Relaxed structures from a DFT study of Al(CH3)F2 adsorbed on Rh(111)

They can include metastable forms and reference structures, such as a clean host or a free molecule. Learned potentials proposed many of the starting structures, and made any amorphous part.

A slab (AlCF2H3Rh64), relaxed in rev-vdW-DF2 with the first 32 atoms held:
71
Lattice="10.7803 0 0 -5.3901 9.336 0 0 0 25" pbc="T T F"
Rh 0 1.556 6
Rh 2.695 1.556 6
Rh 5.39 1.556 6
Rh 8.085 1.556 6
Rh -1.347 3.89 6
Rh 1.347 3.89 6
Rh 4.043 3.89 6
Rh 6.738 3.89 6
Rh -2.695 6.224 6
Rh 0 6.224 6
Rh 2.695 6.224 6
Rh 5.39 6.224 6
Rh -4.043 8.558 6
Rh -1.348 8.558 6
Rh 1.348 8.558 6
Rh 4.043 8.558 6
Rh 1.347 0.778 8.2
Rh 4.043 0.778 8.2
Rh 6.738 0.778 8.2
Rh 9.433 0.778 8.2
Rh 0 3.112 8.2
Rh 2.695 3.112 8.2
Rh 5.39 3.112 8.2
Rh 8.085 3.112 8.2
Rh -1.347 5.446 8.2
Rh 1.347 5.446 8.2
Rh 4.043 5.446 8.2
Rh 6.738 5.446 8.2
Rh -2.695 7.78 8.2
Rh 0 7.78 8.2
Rh 2.695 7.78 8.2
Rh 5.39 7.78 8.2
Rh 2.695 0.008 10.368
Rh 5.379 0.011 10.369
Rh 8.074 0.002 10.366
Rh 10.773 0.003 10.361
Rh 1.357 2.336 10.368
Rh 4.047 2.335 10.393
Rh 6.718 2.331 10.378
Rh 9.422 2.334 10.361
Rh 0.001 4.671 10.364
Rh 2.688 4.673 10.359
Rh 5.393 4.667 10.356
Rh 8.073 4.663 10.368
Rh -1.351 7.007 10.364
Rh 1.344 7.021 10.395
Rh 4.035 7.005 10.364
Rh 6.73 7 10.364
Rh -0.005 1.561 12.523
Rh 8.119 1.581 12.512
Rh -1.353 3.894 12.527
Rh 1.336 3.9 12.53
Rh 4.033 3.918 12.538
Rh 6.731 3.899 12.539
Rh -2.707 6.216 12.531
Rh -0.014 6.211 12.527
Rh 2.693 6.222 12.533
Rh 5.379 6.225 12.533
Rh -1.393 8.532 12.516
Rh -4.058 8.553 12.523
Rh 4.053 8.558 12.525
Rh 2.662 1.544 12.56
Rh 1.335 8.545 12.592
Rh 5.423 1.513 12.707
C 6.031 0.436 14.442
H 1.28 8.789 14.422
Al 4.276 2.7 14.647
H 5.161 0.102 15.031
H 6.678 1.088 15.049
F 2.947 1.763 15.148
F 5.199 3.258 15.916

A slab (AlCF2H3Rh64), relaxed in rev-vdW-DF2 with the first 32 atoms held:
71
Lattice="10.7803 0 0 -5.3901 9.336 0 0 0 25" pbc="T T F"
Rh 0 1.556 6
Rh 2.695 1.556 6
Rh 5.39 1.556 6
Rh 8.085 1.556 6
Rh -1.347 3.89 6
Rh 1.347 3.89 6
Rh 4.043 3.89 6
Rh 6.738 3.89 6
Rh -2.695 6.224 6
Rh 0 6.224 6
Rh 2.695 6.224 6
Rh 5.39 6.224 6
Rh -4.043 8.558 6
Rh -1.348 8.558 6
Rh 1.348 8.558 6
Rh 4.043 8.558 6
Rh 1.347 0.778 8.2
Rh 4.043 0.778 8.2
Rh 6.738 0.778 8.2
Rh 9.433 0.778 8.2
Rh 0 3.112 8.2
Rh 2.695 3.112 8.2
Rh 5.39 3.112 8.2
Rh 8.085 3.112 8.2
Rh -1.347 5.446 8.2
Rh 1.347 5.446 8.2
Rh 4.043 5.446 8.2
Rh 6.738 5.446 8.2
Rh -2.695 7.78 8.2
Rh 0 7.78 8.2
Rh 2.695 7.78 8.2
Rh 5.39 7.78 8.2
Rh 2.706 0.002 10.368
Rh 5.396 0.001 10.393
Rh 10.77 -0.001 10.361
Rh 1.349 2.336 10.363
Rh 4.036 2.339 10.359
Rh 6.741 2.333 10.356
Rh 9.421 2.329 10.368
Rh -0.003 4.673 10.364
Rh 2.692 4.687 10.395
Rh 5.383 4.671 10.364
Rh 8.078 4.666 10.364
Rh -1.347 7.011 10.369
Rh 1.336 7.013 10.369
Rh 4.032 7.004 10.366
Rh 6.732 7.004 10.361
Rh 2.676 9.333 10.377
Rh -0.005 1.56 12.527
Rh 2.684 1.567 12.53
Rh 5.381 1.585 12.539
Rh 8.079 1.565 12.539
Rh -1.359 3.881 12.53
Rh 1.334 3.876 12.527
Rh 4.041 3.888 12.532
Rh 6.726 3.891 12.533
Rh -2.71 6.218 12.523
Rh -0.044 6.197 12.515
Rh 5.4 6.224 12.524
Rh -4.047 8.563 12.524
Rh 4.076 8.582 12.512
Rh 2.683 6.21 12.592
Rh -1.38 8.546 12.563
Rh 1.381 8.516 12.706
H 2.626 6.459 14.424
C 1.987 7.442 14.441
Al 5.624 0.361 14.643
H 1.116 7.112 15.031
H 2.633 8.094 15.05
F -1.097 8.748 15.125
F 6.534 0.9 15.93

A slab (AlCF2H3Rh64), relaxed in rev-vdW-DF2 with the first 32 atoms held:
71
Lattice="10.7803 0 0 -5.3901 9.336 0 0 0 25" pbc="T T F"
Rh 0 1.556 6
Rh 2.695 1.556 6
Rh 5.39 1.556 6
Rh 8.085 1.556 6
Rh -1.347 3.89 6
Rh 1.347 3.89 6
Rh 4.043 3.89 6
Rh 6.738 3.89 6
Rh -2.695 6.224 6
Rh 0 6.224 6
Rh 2.695 6.224 6
Rh 5.39 6.224 6
Rh -4.043 8.558 6
Rh -1.348 8.558 6
Rh 1.348 8.558 6
Rh 4.043 8.558 6
Rh 1.347 0.778 8.2
Rh 4.043 0.778 8.2
Rh 6.738 0.778 8.2
Rh 9.433 0.778 8.2
Rh 0 3.112 8.2
Rh 2.695 3.112 8.2
Rh 5.39 3.112 8.2
Rh 8.085 3.112 8.2
Rh -1.347 5.446 8.2
Rh 1.347 5.446 8.2
Rh 4.043 5.446 8.2
Rh 6.738 5.446 8.2
Rh -2.695 7.78 8.2
Rh 0 7.78 8.2
Rh 2.695 7.78 8.2
Rh 5.39 7.78 8.2
Rh 2.692 0.002 10.362
Rh 10.764 0.001 10.37
Rh 1.347 2.342 10.362
Rh 4.052 2.33 10.396
Rh 6.729 2.332 10.368
Rh 9.422 2.334 10.361
Rh 0.003 4.683 10.371
Rh 2.692 4.669 10.357
Rh 5.384 4.671 10.363
Rh 8.079 4.671 10.361
Rh -1.344 7.005 10.367
Rh 1.347 7.016 10.395
Rh 4.037 7.013 10.354
Rh 6.728 7.006 10.365
Rh -0.003 9.331 10.37
Rh 2.678 9.33 10.375
Rh -0.005 1.565 12.525
Rh 2.664 1.565 12.53
Rh 8.117 1.583 12.512
Rh -1.354 3.898 12.525
Rh 1.344 3.889 12.529
Rh 4.032 3.903 12.533
Rh 6.736 3.911 12.521
Rh -2.714 6.225 12.525
Rh 2.71 6.215 12.54
Rh 5.377 6.231 12.532
Rh -4.065 8.562 12.528
Rh -1.405 8.552 12.517
Rh 4.04 8.562 12.542
Rh 5.365 1.565 12.59
Rh -0.034 6.222 12.559
Rh 1.316 8.619 12.703
C 6.081 0.351 14.439
H 5.552 1.398 14.424
Al 1.779 7.038 14.645
H 6.971 0.584 15.045
H -0.03 9.097 15.03
F 0.297 6.364 15.14
F 2.711 7.565 15.921

A slab (AlCF2H3Rh64), relaxed in rev-vdW-DF2 with the first 32 atoms held:
71
Lattice="10.7803 0 0 -5.3901 9.336 0 0 0 25" pbc="T T F"
Rh 0 1.556 6
Rh 2.695 1.556 6
Rh 5.39 1.556 6
Rh 8.085 1.556 6
Rh -1.347 3.89 6
Rh 1.347 3.89 6
Rh 4.043 3.89 6
Rh 6.738 3.89 6
Rh -2.695 6.224 6
Rh 0 6.224 6
Rh 2.695 6.224 6
Rh 5.39 6.224 6
Rh -4.043 8.558 6
Rh -1.348 8.558 6
Rh 1.348 8.558 6
Rh 4.043 8.558 6
Rh 1.347 0.778 8.2
Rh 4.043 0.778 8.2
Rh 6.738 0.778 8.2
Rh 9.433 0.778 8.2
Rh 0 3.112 8.2
Rh 2.695 3.112 8.2
Rh 5.39 3.112 8.2
Rh 8.085 3.112 8.2
Rh -1.347 5.446 8.2
Rh 1.347 5.446 8.2
Rh 4.043 5.446 8.2
Rh 6.738 5.446 8.2
Rh -2.695 7.78 8.2
Rh 0 7.78 8.2
Rh 2.695 7.78 8.2
Rh 5.39 7.78 8.2
Rh 2.688 0.01 10.374
Rh 5.384 0.005 10.363
Rh 8.082 0.005 10.364
Rh 10.778 0 10.353
Rh 1.339 2.336 10.394
Rh 4.027 2.334 10.381
Rh 6.732 2.337 10.365
Rh 9.426 2.342 10.353
Rh -2.697 4.67 10.363
Rh 0 4.666 10.373
Rh 2.681 4.665 10.382
Rh 5.382 4.67 10.362
Rh -1.352 7.005 10.361
Rh 1.343 7.005 10.362
Rh 4.037 7.007 10.365
Rh 6.733 7.008 10.362
Rh 5.402 1.561 12.528
Rh 8.085 1.561 12.53
Rh -1.371 3.895 12.526
Rh 4.056 3.905 12.523
Rh 6.732 3.897 12.529
Rh -2.705 6.23 12.528
Rh -0.013 6.243 12.523
Rh 2.697 6.243 12.526
Rh 5.386 6.23 12.529
Rh -1.347 8.55 12.523
Rh -4.056 8.553 12.524
Rh 1.344 8.564 12.529
Rh 4.037 8.569 12.532
Rh 2.719 1.541 12.579
Rh -0.027 1.551 12.552
Rh 1.337 3.929 12.576
F 2.579 1.488 14.867
Al 0.958 2.123 14.856
F 1.211 3.845 14.867
H 10.42 0.324 16.126
H 9.52 1.863 16.12
C -0.261 1.415 16.212
H 0.139 1.653 17.211
